Relaxed structures from a DFT study of BF3 adsorbed on bare Ni(111)

They can include metastable forms and reference structures, such as a clean host or a free molecule. Learned potentials proposed many of the starting structures, and made any amorphous part.

A slab (BF3Ni64, net moment 50.4 μB), relaxed in r2SCAN+rVV10 with the first 32 atoms held:
68
Lattice="9.8011 0 0 -4.9006 8.488 0 0 0 23" pbc="T T F"
Ni 0 1.415 5
Ni 2.45 1.415 5
Ni 4.901 1.415 5
Ni 7.351 1.415 5
Ni -1.225 3.537 5
Ni 1.225 3.537 5
Ni 3.675 3.537 5
Ni 6.126 3.537 5
Ni -2.45 5.659 5
Ni 0 5.659 5
Ni 2.45 5.659 5
Ni 4.901 5.659 5
Ni -3.675 7.781 5
Ni -1.225 7.781 5
Ni 1.225 7.781 5
Ni 3.675 7.781 5
Ni 1.225 0.707 7.001
Ni 3.675 0.707 7.001
Ni 6.126 0.707 7.001
Ni 8.576 0.707 7.001
Ni 0 2.829 7.001
Ni 2.45 2.829 7.001
Ni 4.901 2.829 7.001
Ni 7.351 2.829 7.001
Ni -1.225 4.951 7.001
Ni 1.225 4.951 7.001
Ni 3.675 4.951 7.001
Ni 6.126 4.951 7.001
Ni -2.45 7.073 7.001
Ni 0 7.073 7.001
Ni 2.45 7.073 7.001
Ni 4.901 7.073 7.001
Ni -1.212 2.114 8.991
Ni 1.238 2.114 8.992
Ni 3.688 2.114 8.992
Ni 6.139 2.114 8.992
Ni -2.437 4.236 8.992
Ni 0.013 4.236 8.991
Ni 2.463 4.236 8.992
Ni 4.913 4.236 8.991
Ni -3.663 6.359 8.992
Ni -1.212 6.359 8.995
Ni 1.237 6.359 8.995
Ni 3.688 6.359 8.992
Ni -4.888 8.481 8.991
Ni -2.438 8.481 8.99
Ni 0.013 8.48 8.995
Ni 2.464 8.481 8.991
Ni 0.02 1.403 10.977
Ni 2.47 1.404 10.976
Ni 4.92 1.405 10.977
Ni 7.371 1.404 10.976
Ni -1.206 3.524 10.976
Ni 1.246 3.524 10.976
Ni 3.696 3.525 10.978
Ni 6.145 3.525 10.978
Ni -2.432 5.646 10.977
Ni 0.02 5.645 10.981
Ni 2.472 5.646 10.977
Ni 4.921 5.647 10.978
Ni -3.657 7.769 10.976
Ni -1.207 7.77 10.98
Ni 1.247 7.77 10.981
Ni 3.697 7.768 10.976
F 0.057 5.739 13.981
B 0.026 7.054 13.953
F -1.127 7.685 14.001
F 1.15 7.737 13.988

A slab (BF3Ni64, net moment 50.4 μB), relaxed in r2SCAN+rVV10 with the first 32 atoms held:
68
Lattice="9.8011 0 0 -4.9006 8.488 0 0 0 23" pbc="T T F"
Ni 0 1.415 5
Ni 2.45 1.415 5
Ni 4.901 1.415 5
Ni 7.351 1.415 5
Ni -1.225 3.537 5
Ni 1.225 3.537 5
Ni 3.675 3.537 5
Ni 6.126 3.537 5
Ni -2.45 5.659 5
Ni 0 5.659 5
Ni 2.45 5.659 5
Ni 4.901 5.659 5
Ni -3.675 7.781 5
Ni -1.225 7.781 5
Ni 1.225 7.781 5
Ni 3.675 7.781 5
Ni 1.225 0.707 7.001
Ni 3.675 0.707 7.001
Ni 6.126 0.707 7.001
Ni 8.576 0.707 7.001
Ni 0 2.829 7.001
Ni 2.45 2.829 7.001
Ni 4.901 2.829 7.001
Ni 7.351 2.829 7.001
Ni -1.225 4.951 7.001
Ni 1.225 4.951 7.001
Ni 3.675 4.951 7.001
Ni 6.126 4.951 7.001
Ni -2.45 7.073 7.001
Ni 0 7.073 7.001
Ni 2.45 7.073 7.001
Ni 4.901 7.073 7.001
Ni -1.212 2.114 8.992
Ni 1.237 2.114 8.992
Ni 3.688 2.114 8.992
Ni 6.139 2.114 8.992
Ni -2.437 4.236 8.992
Ni 0.013 4.236 8.992
Ni 2.463 4.236 8.992
Ni 4.913 4.236 8.992
Ni -3.663 6.359 8.992
Ni -1.212 6.358 8.999
Ni 1.238 6.359 8.992
Ni 3.688 6.359 8.992
Ni -4.888 8.48 8.992
Ni -2.438 8.48 8.992
Ni 0.013 8.48 8.992
Ni 2.463 8.48 8.992
Ni 0.02 1.403 10.978
Ni 2.47 1.404 10.977
Ni 4.92 1.404 10.977
Ni 7.37 1.403 10.978
Ni -1.205 3.523 10.977
Ni 1.246 3.524 10.977
Ni 3.695 3.525 10.978
Ni 6.145 3.524 10.977
Ni -2.432 5.646 10.982
Ni 0.021 5.646 10.982
Ni 2.471 5.647 10.977
Ni 4.919 5.647 10.977
Ni -3.657 7.77 10.977
Ni -1.206 7.77 10.982
Ni 1.246 7.77 10.977
Ni 3.695 7.769 10.978
F -2.337 5.684 14.017
F -0.058 5.697 14.013
B -1.202 6.348 13.982
F -1.209 7.663 14.019

A slab (BF3Ni64, net moment 39.7 μB), relaxed in rev-vdW-DF2 with the first 32 atoms held:
68
Lattice="9.8913 0 0 -4.9457 8.5661 0 0 0 23.2116" pbc="T T F"
Ni 0 1.428 5.046
Ni 2.472 1.428 5.046
Ni 4.946 1.428 5.046
Ni 7.419 1.428 5.046
Ni -1.236 3.57 5.046
Ni 1.236 3.57 5.046
Ni 3.709 3.57 5.046
Ni 6.182 3.57 5.046
Ni -2.473 5.711 5.046
Ni 0 5.711 5.046
Ni 2.473 5.711 5.046
Ni 4.946 5.711 5.046
Ni -3.709 7.853 5.046
Ni -1.236 7.853 5.046
Ni 1.236 7.853 5.046
Ni 3.709 7.853 5.046
Ni 1.236 0.714 7.065
Ni 3.709 0.714 7.065
Ni 6.182 0.714 7.065
Ni 8.655 0.714 7.065
Ni 0 2.855 7.065
Ni 2.472 2.855 7.065
Ni 4.946 2.855 7.065
Ni 7.419 2.855 7.065
Ni -1.236 4.997 7.065
Ni 1.236 4.997 7.065
Ni 3.709 4.997 7.065
Ni 6.182 4.997 7.065
Ni -2.473 7.138 7.065
Ni 0 7.138 7.065
Ni 2.473 7.138 7.065
Ni 4.946 7.138 7.065
Ni -1.233 2.139 9.079
Ni 1.24 2.139 9.079
Ni 3.712 2.139 9.078
Ni 6.186 2.139 9.078
Ni -2.469 4.281 9.078
Ni 0.003 4.281 9.079
Ni 2.476 4.281 9.078
Ni 4.949 4.281 9.078
Ni -3.706 6.422 9.079
Ni -1.233 6.422 9.079
Ni 1.24 6.422 9.079
Ni 3.713 6.422 9.079
Ni -4.942 8.564 9.079
Ni -2.469 8.564 9.079
Ni 0.003 8.563 9.078
Ni 2.476 8.563 9.079
Ni 0.003 1.425 11.077
Ni 2.476 1.426 11.076
Ni 4.948 1.425 11.074
Ni 7.421 1.425 11.076
Ni -1.234 3.567 11.076
Ni 1.239 3.567 11.076
Ni 3.712 3.567 11.075
Ni 6.185 3.567 11.074
Ni -2.47 5.709 11.076
Ni 0.003 5.708 11.077
Ni 2.476 5.708 11.076
Ni 4.949 5.708 11.076
Ni -3.707 7.85 11.077
Ni -1.234 7.85 11.076
Ni 1.239 7.85 11.076
Ni 3.712 7.85 11.077
B 4.975 2.821 14.342
F 4.975 1.497 14.359
F 3.828 3.483 14.367
F 6.121 3.484 14.362

A slab (BF3Ni64, net moment 39.7 μB), relaxed in vdW-DF2 with the first 32 atoms held:
68
Lattice="10.2343 0 0 -5.1172 8.8632 0 0 0 24.0166" pbc="T T F"
Ni 0 1.478 5.221
Ni 2.558 1.478 5.221
Ni 5.118 1.478 5.221
Ni 7.676 1.478 5.221
Ni -1.279 3.693 5.221
Ni 1.279 3.693 5.221
Ni 3.837 3.693 5.221
Ni 6.397 3.693 5.221
Ni -2.558 5.909 5.221
Ni 0 5.909 5.221
Ni 2.558 5.909 5.221
Ni 5.118 5.909 5.221
Ni -3.837 8.125 5.221
Ni -1.279 8.125 5.221
Ni 1.279 8.125 5.221
Ni 3.837 8.125 5.221
Ni 1.279 0.738 7.31
Ni 3.837 0.738 7.31
Ni 6.397 0.738 7.31
Ni 8.955 0.738 7.31
Ni 0 2.954 7.31
Ni 2.558 2.954 7.31
Ni 5.118 2.954 7.31
Ni 7.676 2.954 7.31
Ni -1.279 5.17 7.31
Ni 1.279 5.17 7.31
Ni 3.837 5.17 7.31
Ni 6.397 5.17 7.31
Ni -2.558 7.386 7.31
Ni 0 7.386 7.31
Ni 2.558 7.386 7.31
Ni 5.118 7.386 7.31
Ni -0.001 0 9.393
Ni 2.558 0 9.393
Ni 5.116 -0.001 9.392
Ni 7.675 0 9.393
Ni -1.28 2.216 9.393
Ni 1.279 2.216 9.393
Ni 3.837 2.216 9.392
Ni 6.396 2.216 9.392
Ni -2.558 4.432 9.391
Ni -0.001 4.432 9.394
Ni 2.557 4.432 9.392
Ni 5.116 4.432 9.392
Ni -3.838 6.647 9.393
Ni -1.28 6.647 9.394
Ni 1.279 6.647 9.394
Ni 3.837 6.647 9.393
Ni -0.003 1.479 11.462
Ni 2.556 1.479 11.461
Ni 5.114 1.479 11.458
Ni 7.672 1.479 11.461
Ni -1.283 3.694 11.461
Ni 1.276 3.694 11.461
Ni 3.835 3.695 11.458
Ni 6.393 3.695 11.457
Ni -2.562 5.91 11.461
Ni -0.003 5.91 11.462
Ni 2.556 5.91 11.461
Ni 5.114 5.91 11.461
Ni -3.841 8.126 11.462
Ni -1.283 8.127 11.461
Ni 1.276 8.127 11.461
Ni 3.835 8.126 11.462
F 5.168 1.65 14.902
B 5.171 2.98 14.887
F 4.02 3.649 14.902
F 6.325 3.643 14.895
